Relaxed structures from a DFT study of these cases:
- tricarbonyl(trimethylenemethane)ruthenium adsorbed on a full inhibitor layer of CF3COOH (bound by CF3COOH → C2O2F3* + ½ H2; 5.6 per nm²) on bare TiN(100)
- the reaction Ru(tmm)(CO)3 → Ru(tmm)(CO)2* + CO* (Ru(tmm)(CO)3 = tricarbonyl(trimethylenemethane)ruthenium) at a full inhibitor layer of CF3COOH (bound by CF3COOH → C2O2F3* + ½ H2; 5.6 per nm²) on bare TiN(100)
- the reaction [C2F3O2]* + Ru(tmm)(CO)3 → [C2F3O2]Ru(tmm)(CO)2* + CO (Ru(tmm)(CO)3 = tricarbonyl(trimethylenemethane)ruthenium) at a full inhibitor layer of CF3COOH (bound by CF3COOH → C2O2F3* + ½ H2; 5.6 per nm²) on bare TiN(100)
- tricarbonyl(trimethylenemethane)ruthenium adsorbed on a full inhibitor layer of CF3COOH (bound by CF3COOH → C2O2F3* + ½ H2; 5.6 per nm²), less one molecule per cell, on bare TiN(100)
- the reaction Ru(tmm)(CO)3 → Ru(tmm)(CO)2* + CO* (Ru(tmm)(CO)3 = tricarbonyl(trimethylenemethane)ruthenium) at a full inhibitor layer of CF3COOH (bound by CF3COOH → C2O2F3* + ½ H2; 5.6 per nm²), less one molecule per cell, on bare TiN(100)
- the reaction [C2F3O2]* + Ru(tmm)(CO)3 → [C2F3O2]Ru(tmm)(CO)2* + CO (Ru(tmm)(CO)3 = tricarbonyl(trimethylenemethane)ruthenium) at a full inhibitor layer of CF3COOH (bound by CF3COOH → C2O2F3* + ½ H2; 5.6 per nm²), less one molecule per cell, on bare TiN(100)

They can include metastable forms and reference structures, such as a clean host or a free molecule. Learned potentials proposed many of the starting structures, and made any amorphous part.

A slab (C25F27H6N80O21RuTi80), relaxed in r2SCAN+rVV10 with the first 80 atoms held:
240
Lattice="13.3585 0 0 0 13.3585 0 0 0 27.5" pbc="T T F"
N 0 0 6
N 6.679 0 6
Ti 4.676 0.668 6
Ti 11.355 0.668 6
N 2.672 1.336 6
N 9.351 1.336 6
Ti 0.668 2.004 6
Ti 7.347 2.004 6
N 5.343 2.672 6
N 12.023 2.672 6
Ti 3.34 3.34 6
Ti 10.019 3.34 6
N 1.336 4.008 6
N 8.015 4.008 6
Ti 6.011 4.676 6
Ti 12.691 4.676 6
N 4.008 5.343 6
N 10.687 5.343 6
Ti 2.004 6.011 6
Ti 8.683 6.011 6
N 0 6.679 6
N 6.679 6.679 6
Ti 4.676 7.347 6
Ti 11.355 7.347 6
N 2.672 8.015 6
N 9.351 8.015 6
Ti 0.668 8.683 6
Ti 7.347 8.683 6
N 5.343 9.351 6
N 12.023 9.351 6
Ti 3.34 10.019 6
Ti 10.019 10.019 6
N 1.336 10.687 6
N 8.015 10.687 6
Ti 6.011 11.355 6
Ti 12.691 11.355 6
N 4.008 12.023 6
N 10.687 12.023 6
Ti 2.004 12.691 6
Ti 8.683 12.691 6
Ti 0 0 8.112
Ti 6.679 0 8.112
N 4.676 0.668 8.112
N 11.355 0.668 8.112
Ti 2.672 1.336 8.112
Ti 9.351 1.336 8.112
N 0.668 2.004 8.112
N 7.347 2.004 8.112
Ti 5.343 2.672 8.112
Ti 12.023 2.672 8.112
N 3.34 3.34 8.112
N 10.019 3.34 8.112
Ti 1.336 4.008 8.112
Ti 8.015 4.008 8.112
N 6.011 4.676 8.112
N 12.691 4.676 8.112
Ti 4.008 5.343 8.112
Ti 10.687 5.343 8.112
N 2.004 6.011 8.112
N 8.683 6.011 8.112
Ti 0 6.679 8.112
Ti 6.679 6.679 8.112
N 4.676 7.347 8.112
N 11.355 7.347 8.112
Ti 2.672 8.015 8.112
Ti 9.351 8.015 8.112
N 0.668 8.683 8.112
N 7.347 8.683 8.112
Ti 5.343 9.351 8.112
Ti 12.023 9.351 8.112
N 3.34 10.019 8.112
N 10.019 10.019 8.112
Ti 1.336 10.687 8.112
Ti 8.015 10.687 8.112
N 6.011 11.355 8.112
N 12.691 11.355 8.112
Ti 4.008 12.023 8.112
Ti 10.687 12.023 8.112
N 2.004 12.691 8.112
N 8.683 12.691 8.112
Ti 4.68 0.671 10.231
Ti 11.357 0.675 10.221
N 9.349 1.34 10.247
Ti 0.673 1.985 10.223
Ti 7.337 2.006 10.232
Ti 3.355 3.324 10.224
Ti 10.021 3.346 10.226
N 1.335 4.006 10.24
Ti 6.015 4.677 10.233
Ti 12.665 4.667 10.226
N 4.011 5.338 10.247
Ti 2.023 6.022 10.218
Ti 8.684 6.002 10.234
N 13.357 6.681 10.241
Ti 4.673 7.344 10.218
Ti 11.341 7.36 10.225
N 2.668 8.018 10.246
Ti 0.662 8.703 10.224
Ti 7.354 8.681 10.222
Ti 3.339 10.014 10.224
Ti 10.018 10.017 10.219
N 8.014 10.688 10.248
Ti 6.006 11.354 10.22
Ti 12.698 11.361 10.231
N 10.689 12.024 10.246
Ti 2.001 12.683 10.234
Ti 8.685 12.694 10.216
N 6.68 -0.001 10.259
N 2.674 1.329 10.263
N 5.347 2.673 10.265
N 12.025 2.671 10.251
N 8.015 4.005 10.269
N 10.684 5.349 10.262
N 6.68 6.678 10.26
N 9.347 8.013 10.252
N 5.345 9.348 10.251
N 12.021 9.358 10.263
N 1.338 10.688 10.266
N 4.006 12.023 10.252
N 0 13.357 10.262
Ti 1.333 4.01 12.226
Ti 0.002 6.678 12.229
N 4.699 0.678 12.303
N 11.337 0.663 12.288
Ti 9.358 1.331 12.344
N 0.695 2.016 12.297
N 7.326 1.992 12.305
N 3.313 3.324 12.299
N 10.045 3.355 12.295
N 6.034 4.685 12.308
Ti 3.993 5.347 12.348
N 1.992 6.004 12.345
N 8.661 5.999 12.307
N 4.651 7.334 12.284
N 11.379 7.366 12.302
Ti 2.671 8.003 12.349
N 0.641 8.672 12.298
N 7.365 8.693 12.29
N 3.359 10.022 12.297
N 9.997 10.011 12.29
Ti 8.014 10.683 12.349
N 5.992 11.341 12.288
N 12.713 11.368 12.303
Ti 10.678 12.031 12.342
N 1.983 12.676 12.308
N 8.703 12.701 12.281
Ti 13.352 0.01 12.377
Ti 2.68 1.318 12.382
Ti 5.337 2.687 12.386
Ti 12.024 2.684 12.358
Ti 8.025 3.995 12.393
N 12.699 4.686 12.361
Ti 10.695 5.356 12.383
Ti 6.674 6.679 12.371
Ti 9.352 8.016 12.359
Ti 5.34 9.348 12.353
Ti 12.009 9.372 12.385
Ti 1.346 10.67 12.39
Ti 4.01 12.013 12.354
Ti 6.685 13.355 12.371
O 9.24 1.598 14.347
O 10.832 11.785 14.345
O 13.216 0.389 14.429
O 2.876 0.956 14.435
O 12.214 2.409 14.367
O 5.136 3.05 14.435
O 8.236 3.614 14.434
O 4.106 5.055 14.354
O 10.515 5.716 14.414
O 6.479 7.019 14.402
O 9.475 7.717 14.375
O 2.49 8.242 14.356
O 5.479 9.04 14.37
O 11.85 9.777 14.434
O 1.508 10.268 14.446
O 7.877 10.982 14.359
O 3.886 12.3 14.359
O 6.882 13.005 14.406
C 12.793 1.452 14.94
C 8.77 2.598 14.942
C 4.577 4.052 14.941
C 9.964 6.711 14.944
C 5.966 8.032 14.936
C 1.93 9.2 14.946
C 11.413 10.842 14.936
C 7.394 11.989 14.933
C 3.411 13.302 14.948
O 0.518 5.462 16.073
C 13.103 1.721 16.429
C 1.653 8.936 16.448
C 11.683 11.089 16.44
F 0.865 2.468 16.463
C 8.879 2.555 16.485
C 4.402 4.06 16.477
C 9.814 6.693 16.481
C 5.974 8.077 16.481
C 7.392 11.915 16.477
C 3.591 13.264 16.484
F 0.354 8.595 16.563
F 12.998 11.293 16.596
F 4.788 0.439 16.772
F 8.624 6.155 16.782
F 9.54 1.473 16.885
F 3.773 2.946 16.863
F 9.528 3.634 16.92
F 3.664 5.103 16.86
F 2.383 7.92 16.897
F 7.14 8.604 16.88
F 4.985 8.836 16.945
F 8.419 11.191 16.918
F 6.255 11.318 16.863
F 3.571 12.011 16.927
F 11.041 12.175 16.867
F 12.128 2.42 17.004
F 7.66 2.539 17.026
F 10.775 5.967 17.05
F 5.859 6.858 17.001
F 9.861 7.921 16.981
F 7.446 13.12 17.027
F 2.65 0.592 17.12
F 13.305 0.61 17.12
F 5.582 4.12 17.089
C 0.428 5.466 17.22
F 1.887 9.999 17.204
F 11.32 10.052 17.183
H 2.472 3.706 18.843
H 3.044 6.128 18.881
Ru 0.267 5.493 19.123
C 12.723 7.177 19.228
C 12.056 4.407 19.275
O 12.202 8.19 19.326
O 11.13 3.758 19.443
C 1.757 3.898 19.631
C 2.309 6.251 19.663
H 1.322 3.024 20.101
H 2.294 7.216 20.156
C 1.869 5.103 20.393
C 0.79 5.346 21.298
H 0.33 4.503 21.799
H 0.75 6.292 21.823

A slab (C25F27H6N80O21RuTi80), relaxed in r2SCAN+rVV10 with the first 80 atoms held:
240
Lattice="13.3585 0 0 0 13.3585 0 0 0 27.5" pbc="T T F"
N 0 0 6
N 6.679 0 6
Ti 4.676 0.668 6
Ti 11.355 0.668 6
N 2.672 1.336 6
N 9.351 1.336 6
Ti 0.668 2.004 6
Ti 7.347 2.004 6
N 5.343 2.672 6
N 12.023 2.672 6
Ti 3.34 3.34 6
Ti 10.019 3.34 6
N 1.336 4.008 6
N 8.015 4.008 6
Ti 6.011 4.676 6
Ti 12.691 4.676 6
N 4.008 5.343 6
N 10.687 5.343 6
Ti 2.004 6.011 6
Ti 8.683 6.011 6
N 0 6.679 6
N 6.679 6.679 6
Ti 4.676 7.347 6
Ti 11.355 7.347 6
N 2.672 8.015 6
N 9.351 8.015 6
Ti 0.668 8.683 6
Ti 7.347 8.683 6
N 5.343 9.351 6
N 12.023 9.351 6
Ti 3.34 10.019 6
Ti 10.019 10.019 6
N 1.336 10.687 6
N 8.015 10.687 6
Ti 6.011 11.355 6
Ti 12.691 11.355 6
N 4.008 12.023 6
N 10.687 12.023 6
Ti 2.004 12.691 6
Ti 8.683 12.691 6
Ti 0 0 8.112
Ti 6.679 0 8.112
N 4.676 0.668 8.112
N 11.355 0.668 8.112
Ti 2.672 1.336 8.112
Ti 9.351 1.336 8.112
N 0.668 2.004 8.112
N 7.347 2.004 8.112
Ti 5.343 2.672 8.112
Ti 12.023 2.672 8.112
N 3.34 3.34 8.112
N 10.019 3.34 8.112
Ti 1.336 4.008 8.112
Ti 8.015 4.008 8.112
N 6.011 4.676 8.112
N 12.691 4.676 8.112
Ti 4.008 5.343 8.112
Ti 10.687 5.343 8.112
N 2.004 6.011 8.112
N 8.683 6.011 8.112
Ti 0 6.679 8.112
Ti 6.679 6.679 8.112
N 4.676 7.347 8.112
N 11.355 7.347 8.112
Ti 2.672 8.015 8.112
Ti 9.351 8.015 8.112
N 0.668 8.683 8.112
N 7.347 8.683 8.112
Ti 5.343 9.351 8.112
Ti 12.023 9.351 8.112
N 3.34 10.019 8.112
N 10.019 10.019 8.112
Ti 1.336 10.687 8.112
Ti 8.015 10.687 8.112
N 6.011 11.355 8.112
N 12.691 11.355 8.112
Ti 4.008 12.023 8.112
Ti 10.687 12.023 8.112
N 2.004 12.691 8.112
N 8.683 12.691 8.112
N -0.001 0.004 10.231
Ti 4.687 0.671 10.228
Ti 11.346 0.675 10.223
Ti 0.67 2.013 10.23
Ti 7.348 2.003 10.233
Ti 3.338 3.339 10.234
Ti 10.033 3.346 10.244
Ti 6.016 4.673 10.228
Ti 8.685 6.001 10.226
N 0 6.675 10.226
Ti 4.66 7.34 10.232
Ti 11.37 7.339 10.241
N 9.35 8.013 10.23
Ti 0.664 8.665 10.239
Ti 7.338 8.684 10.21
N 12.021 9.35 10.245
Ti 3.346 10.012 10.222
Ti 10.013 10.019 10.207
N 1.338 10.684 10.231
N 8.012 10.69 10.242
Ti 6.007 11.352 10.222
Ti 12.691 11.356 10.203
N 4.009 12.022 10.247
N 10.686 12.025 10.248
Ti 2.009 12.694 10.206
Ti 8.684 12.698 10.222
N 2.676 1.336 10.258
N 9.351 1.342 10.26
N 5.345 2.672 10.259
N 12.027 2.676 10.277
N 1.334 4.012 10.268
N 8.02 4.003 10.266
Ti 12.688 4.685 10.285
N 4.004 5.341 10.263
N 10.69 5.345 10.282
Ti 1.992 6.016 10.271
N 6.677 6.677 10.251
N 2.667 8.014 10.273
N 5.341 9.345 10.258
N 6.681 13.356 10.264
N 4.7 0.672 12.301
N 11.334 0.652 12.29
N 0.694 1.997 12.296
N 7.329 1.988 12.306
N 3.329 3.32 12.295
N 10.048 3.354 12.318
Ti 1.344 3.999 12.346
N 6.038 4.681 12.295
N 8.658 6.004 12.3
Ti 6.691 6.671 12.347
Ti 13.356 6.682 12.338
N 4.649 7.336 12.302
N 11.346 7.374 12.295
Ti 9.349 8.037 12.313
N 0.653 8.704 12.293
N 7.358 8.696 12.27
Ti 12.014 9.369 12.341
N 3.361 10.03 12.292
N 9.998 10.018 12.274
Ti 1.323 10.692 12.317
Ti 8.014 10.682 12.338
N 5.99 11.336 12.29
N 12.706 11.364 12.265
Ti 4.004 12.012 12.344
Ti 10.687 12.021 12.348
N 1.989 12.681 12.263
N 8.705 12.7 12.293
Ti 0.006 13.345 12.312
Ti 2.677 1.315 12.367
Ti 9.358 1.335 12.372
Ti 5.344 2.675 12.369
Ti 12.041 2.664 12.406
Ti 8.021 3.997 12.384
N 12.682 4.662 12.406
Ti 3.998 5.352 12.373
Ti 10.67 5.373 12.412
N 2.016 6.015 12.382
Ti 2.656 8.042 12.4
Ti 5.353 9.337 12.372
Ti 6.684 13.344 12.38
O 13.245 0.158 14.309
O 9.388 7.862 14.32
O 1.469 10.517 14.328
O 7.888 10.946 14.341
O 2.849 0.96 14.41
O 9.188 1.63 14.391
O 5.157 2.98 14.406
O 8.162 3.638 14.419
O 4.165 5.006 14.396
O 6.525 6.952 14.362
O 5.504 8.961 14.419
O 11.864 9.69 14.369
O 10.861 11.709 14.391
O 3.861 12.304 14.366
O 6.855 12.946 14.425
O 12.272 2.185 14.453
O 10.364 5.839 14.481
C 13.224 6.973 14.508
O 2.478 8.505 14.461
O 1.407 3.963 14.567
C 12.784 1.146 14.928
C 4.6 3.966 14.944
C 9.785 6.85 14.942
C 5.933 7.901 14.932
C 2.019 9.571 14.937
C 11.363 10.696 14.928
C 7.392 11.936 14.935
C 3.412 13.328 14.935
C 8.61 2.595 14.953
C 1.022 4.506 15.538
O 13.071 7.313 15.587
O 10.93 3.812 16.422
C 5.603 7.672 16.426
C 3.674 0.048 16.457
C 12.959 1.054 16.46
F 7.224 1.605 16.518
C 8.313 2.387 16.456
C 4.347 3.856 16.466
C 11.882 4.438 16.537
C 9.537 6.942 16.469
F 4.287 7.439 16.512
C 2.119 9.778 16.467
C 11.304 10.623 16.471
C 7.56 11.884 16.473
F 4.712 0.869 16.644
F 3.276 3.063 16.66
F 8.624 7.869 16.743
F 0.476 1.998 16.833
F 10.176 9.989 16.811
F 1.567 10.933 16.829
F 8.718 12.493 16.773
F 0.092 13.232 16.816
F 6.249 6.611 16.909
F 3.385 9.769 16.866
F 7.622 10.626 16.896
F 4.065 5.037 16.995
Ru 0.135 5.307 16.965
F 9.134 5.789 16.982
F 12.334 9.925 16.956
F 11.296 11.823 17.032
F 3.983 12.22 16.962
F 2.627 0.527 17.123
F 11.818 1.257 17.111
F 9.3 1.764 17.086
F 5.383 3.347 17.114
F 8.05 3.525 17.082
F 10.686 7.297 17.074
F 1.47 8.789 17.098
F 6.58 12.494 17.121
F 5.894 8.729 17.176
H 2.61 5.639 18.456
C 1.658 6.142 18.487
H 1.679 7.221 18.526
H 1.465 3.528 18.575
C 0.522 4.054 18.654
H 13.029 3.449 18.943
C 12.629 6.07 18.903
H 12.563 7.153 18.902
C 0.543 5.453 19.013
H 11.744 5.532 19.218
